Relaxed structures: I-42d CuBSe2(110) on Pnnm InS(010)

3 cells of CuBSe2(110) on 6 of InS(010), with [001] along [201]; the film is strained by +1.8% and −3.0% in the plane and +0.0% along its normal. The learned potential PET-MAD placed the film on the substrate, for up to three pairs of terminations. DFT then relaxed up to 6 Å on each side of the interface, with the rest of the substrate held and the rest of the film rigid, and the same atoms of each slab alone.

The interface (30 B, 30 Cu, 60 In, 60 S and 60 Se atoms), relaxed in r2SCAN+rVV10:
240
Lattice="3.9544 8.9754 0 -11.8632 0 0 0 0 60.48" pbc="T T F"
S -9.901 1.839 7.92
S -5.947 1.839 7.92
S -1.993 1.839 7.92
S -5.947 6.327 7.92
S -1.993 6.327 7.92
S 1.962 6.327 7.92
In -7.928 0.785 8.904
In -3.974 0.785 8.904
In -0.019 0.785 8.904
In -7.928 5.273 8.904
In -3.974 5.273 8.904
In -0.019 5.273 8.904
In -7.908 3.924 11.331
In -3.953 3.924 11.331
In 0.001 3.924 11.331
In -7.908 8.412 11.331
In -3.953 8.412 11.331
In 0.001 8.412 11.331
S -9.886 2.329 11.667
S -5.932 2.329 11.667
S -1.977 2.329 11.667
S -5.932 6.816 11.667
S -1.977 6.816 11.667
S 1.977 6.816 11.667
S -7.909 0.085 13.763
S -3.954 0.085 13.763
S 0 0.085 13.763
S -7.909 4.572 13.763
S -3.954 4.572 13.763
S 0 4.572 13.763
In -9.886 1.684 14.124
In -5.932 1.684 14.124
In -1.977 1.684 14.124
In -5.932 6.171 14.124
In -1.977 6.171 14.124
In 1.977 6.171 14.124
In -9.886 2.804 16.674
In -5.932 2.804 16.674
In -1.977 2.804 16.674
In -5.932 7.292 16.674
In -1.977 7.292 16.674
In 1.977 7.292 16.674
S -7.909 4.403 17.035
S -3.954 4.403 17.035
S 0 4.403 17.035
S -7.909 8.891 17.035
S -3.954 8.891 17.035
S 0 8.891 17.035
S -9.886 2.159 19.113
S -5.932 2.159 19.113
S -1.977 2.159 19.113
S -5.932 6.647 19.113
S -1.977 6.647 19.113
S 1.977 6.647 19.113
In -7.909 0.56 19.474
In -3.954 0.56 19.474
In 0 0.56 19.474
In -7.909 5.048 19.474
In -3.954 5.048 19.474
In 0 5.048 19.474
In -7.909 3.928 22.024
In -3.954 3.928 22.024
In 0 3.928 22.024
In -7.909 8.415 22.024
In -3.954 8.415 22.024
In 0 8.415 22.024
S -9.886 2.328 22.385
S -5.932 2.328 22.385
S -1.977 2.328 22.385
S -5.932 6.816 22.385
S -1.977 6.816 22.385
S 1.977 6.816 22.385
S -7.909 0.085 24.463
S -3.954 0.085 24.463
S 0 0.085 24.463
S -7.909 4.572 24.463
S -3.954 4.572 24.463
S 0 4.572 24.463
In -9.886 1.684 24.824
In -5.932 1.684 24.824
In -1.977 1.684 24.824
In -5.932 6.171 24.824
In -1.977 6.171 24.824
In 1.977 6.171 24.824
In -9.886 2.804 27.374
In -5.932 2.804 27.374
In -1.977 2.804 27.374
In -5.932 7.292 27.374
In -1.977 7.292 27.374
In 1.977 7.292 27.374
S -7.909 4.403 27.735
S -3.954 4.403 27.735
S 0 4.403 27.735
S -7.909 8.891 27.735
S -3.954 8.891 27.735
S 0 8.891 27.735
S -1.965 1.984 29.74
S -5.894 2.068 29.834
S -2.067 6.571 29.795
S 1.879 6.633 29.804
S -5.993 6.732 29.85
S -9.771 2.181 29.86
In -0.045 4.972 30.122
In -7.856 0.515 30.218
In 0.15 0.551 30.225
In -4.103 5.001 30.199
In -7.965 5.081 30.188
In -3.943 0.445 30.252
In -1.13 3.621 32.263
In -4.808 3.534 32.534
In -3.469 7.876 32.543
In 0.21 7.768 32.565
S -2.905 1.946 32.842
In -8.411 4.46 32.886
S 2.71 7.252 32.887
In -11.299 0.086 33.063
S -6.987 2.376 33.1
S -1.826 6.048 33.158
S -5.66 7.034 33.505
S 1.047 4.132 33.724
Se -9.91 1.348 35.092
Se -4.532 4.467 35.059
Cu -2.175 4.885 35.074
Cu 2.91 7.715 35.115
Cu -7.564 1.824 35.176
B -5.626 6.148 35.201
B 0.969 3.106 35.301
Se 0.571 7.464 35.274
Se -7.697 5.645 35.433
Se -1.072 2.722 35.451
Se -2.441 8.733 35.5
B -0.478 8.906 35.913
Se -5.126 7.244 36.932
Se -3.775 1.405 37.031
Se 1.531 4.245 36.973
Cu -10.286 0.262 37.125
B -1.714 1.733 37.144
Cu -5.065 3.357 37.062
B -8.34 4.672 37.149
B -3.139 7.661 37.148
Cu 0.213 6.134 37.219
Se -7.335 2.874 37.295
Se -2.098 5.867 37.304
Se 3.224 8.87 37.252
Se -1.381 2.895 38.844
Se -7.988 5.884 38.816
Se -2.744 8.858 38.824
Cu -4.398 0.245 39.005
B -7.681 1.698 38.991
Cu 0.926 3.238 39.006
B -2.409 4.694 38.991
Cu -5.684 6.224 38.994
B 2.875 7.694 38.965
Se -9.695 1.264 39.163
Se -4.42 4.262 39.168
Se 0.858 7.27 39.17
Se -7.057 2.762 40.682
Se -1.785 5.754 40.682
Se 3.488 8.746 40.682
Cu -1.734 1.737 40.845
Cu -8.324 4.729 40.845
Cu -3.052 7.721 40.845
B -10.322 0.215 40.853
B -5.049 3.207 40.853
B 0.223 6.198 40.853
Se -4.042 1.401 41.032
Se 1.231 4.393 41.032
Se -5.36 7.385 41.032
Se -9.972 1.401 42.54
Se -4.699 4.393 42.54
Se 0.574 7.385 42.54
B -4.389 0.215 42.719
Cu -7.662 1.739 42.729
B 0.883 3.206 42.719
Cu -2.389 4.73 42.729
B -5.707 6.198 42.719
Cu 2.883 7.722 42.729
Se -1.125 2.762 42.89
Se -7.716 5.753 42.89
Se -2.443 8.745 42.89
Se -3.762 1.266 44.412
Se 1.511 4.258 44.412
Se -5.08 7.25 44.412
Cu -10.301 0.241 44.575
B -1.754 1.711 44.583
Cu -5.029 3.233 44.575
B -8.345 4.702 44.583
Cu 0.244 6.225 44.575
B -3.072 7.694 44.583
Se -7.337 2.897 44.762
Se -2.065 5.889 44.762
Se 3.208 8.88 44.762
Se -1.404 2.897 46.27
Se -7.994 5.889 46.27
Se -2.722 8.88 46.27
B -7.685 1.71 46.45
B -2.412 4.702 46.45
B 2.86 7.694 46.45
Cu -4.367 0.243 46.459
Cu 0.906 3.235 46.459
Cu -5.685 6.226 46.459
Se -9.693 1.266 46.62
Se -4.421 4.258 46.62
Se 0.852 7.249 46.62
Se -7.047 2.768 48.174
Se -1.774 5.76 48.174
Se 3.498 8.752 48.174
B -10.299 0.209 48.299
Cu -1.757 1.736 48.284
B -5.026 3.201 48.299
Cu -8.348 4.728 48.284
B 0.246 6.193 48.299
Cu -3.075 7.72 48.284
Se -4.064 1.377 48.481
Se 1.208 4.369 48.481
Se -5.382 7.361 48.481
Se -9.933 1.412 49.957
Se -4.661 4.404 49.957
Se 0.612 7.395 49.957
B -4.462 0.158 50.169
B 0.81 3.15 50.169
B -5.781 6.142 50.169
Cu -7.639 2.032 50.448
Se -1.223 2.789 50.355
Cu -2.367 5.023 50.448
Se -7.813 5.781 50.355
Cu 2.906 8.015 50.448
Se -2.541 8.772 50.355
B -1.748 1.222 51.531
B -8.339 4.214 51.531
B -3.066 7.206 51.531
Cu -5.201 2.883 51.611
Cu 0.071 5.875 51.611
Cu -6.519 8.867 51.611
Se -3.758 1.048 51.889
Se 1.515 4.04 51.889
Se -5.076 7.031 51.889
Se -0.688 0.021 52.597
Se -7.278 3.013 52.597
Se -2.006 6.005 52.597

The strained slab of I-42d CuBSe2(110) alone (30 B, 30 Cu and 60 Se atoms), relaxed in r2SCAN+rVV10:
120
Lattice="3.9544 8.9754 0 -11.8632 0 0 0 0 32" pbc="T T F"
Se -9.973 1.412 7.03
Se -4.7 4.404 7.03
Se 0.572 7.395 7.032
Se -1.167 2.416 7.773
Se -7.757 5.407 7.772
Se -2.485 8.4 7.772
Cu -7.897 1.271 8.022
Cu -2.624 4.262 8.022
Cu 2.649 7.253 8.022
B 0.845 2.58 8.158
B -5.746 5.572 8.158
B -0.474 8.564 8.158
Cu -10.347 0.438 9.166
Cu -5.074 3.431 9.167
Cu 0.199 6.419 9.168
Se -3.912 1.191 9.297
Se 1.361 4.182 9.297
Se -5.23 7.175 9.297
B -1.884 1.548 9.496
B -8.474 4.54 9.496
B -3.202 7.532 9.496
Se -7.363 2.787 9.694
Se -2.091 5.779 9.694
Se 3.182 8.77 9.693
Se -1.474 2.751 11.177
Se -8.065 5.743 11.177
Se -2.792 8.735 11.177
Cu -4.44 0.109 11.358
B -7.717 1.581 11.353
Cu 0.833 3.1 11.358
B -2.444 4.573 11.353
Cu -5.758 6.093 11.358
B 2.828 7.565 11.353
Se -9.739 1.137 11.474
Se -4.467 4.129 11.474
Se 0.805 7.121 11.474
Se -7.114 2.64 13.033
Se -1.841 5.632 13.033
Se 3.431 8.624 13.033
B -10.378 0.093 13.204
Cu -1.79 1.615 13.196
B -5.106 3.084 13.204
Cu -8.381 4.607 13.196
B 0.167 6.076 13.204
Cu -3.108 7.599 13.196
Se -4.098 1.279 13.383
Se 1.174 4.271 13.383
Se -5.416 7.262 13.383
Se -10.028 1.279 14.891
Se -4.755 4.271 14.891
Se 0.517 7.262 14.891
B -4.446 0.092 15.07
Cu -7.718 1.616 15.08
B 0.827 3.084 15.07
Cu -2.446 4.608 15.08
B -5.764 6.076 15.07
Cu 2.827 7.6 15.08
Se -1.182 2.639 15.241
Se -7.773 5.631 15.241
Se -2.5 8.623 15.241
Se -3.818 1.144 16.763
Se 1.454 4.136 16.763
Se -5.136 7.128 16.763
Cu -10.358 0.119 16.926
B -1.81 1.589 16.934
Cu -5.085 3.111 16.926
B -8.401 4.58 16.934
Cu 0.187 6.103 16.926
B -3.129 7.572 16.934
Se -7.394 2.775 17.113
Se -2.121 5.766 17.113
Se 3.151 8.758 17.113
Se -1.46 2.775 18.621
Se -8.051 5.766 18.621
Se -2.778 8.758 18.621
Cu -4.423 0.12 18.81
B -7.741 1.588 18.801
Cu 0.849 3.112 18.81
B -2.469 4.58 18.801
Cu -5.741 6.104 18.81
B 2.804 7.572 18.801
Se -9.75 1.144 18.971
Se -4.477 4.135 18.971
Se 0.795 7.127 18.971
Se -7.103 2.646 20.525
Se -1.831 5.638 20.525
Se 3.442 8.63 20.525
Cu -1.814 1.614 20.635
Cu -8.404 4.606 20.635
Cu -3.132 7.598 20.635
B -10.355 0.087 20.65
B -5.083 3.079 20.65
B 0.19 6.071 20.65
Se -4.121 1.255 20.832
Se 1.152 4.247 20.832
Se -5.439 7.239 20.832
Se -9.99 1.29 22.308
Se -4.717 4.281 22.308
Se 0.555 7.273 22.308
B -4.519 0.036 22.52
B 0.754 3.028 22.52
B -5.837 6.019 22.52
Se -1.279 2.667 22.706
Se -7.87 5.658 22.706
Se -2.597 8.65 22.706
Cu -7.696 1.909 22.799
Cu -2.423 4.901 22.799
Cu 2.849 7.893 22.799
B -1.804 1.1 23.882
B -8.395 4.092 23.882
B -3.123 7.083 23.882
Cu -5.258 2.761 23.962
Cu 0.015 5.753 23.962
Cu -6.576 8.745 23.962
Se -3.814 0.926 24.24
Se 1.458 3.917 24.24
Se -5.132 6.909 24.24
Se -7.335 2.891 24.948
Se -2.062 5.883 24.948
Se 3.21 8.874 24.948
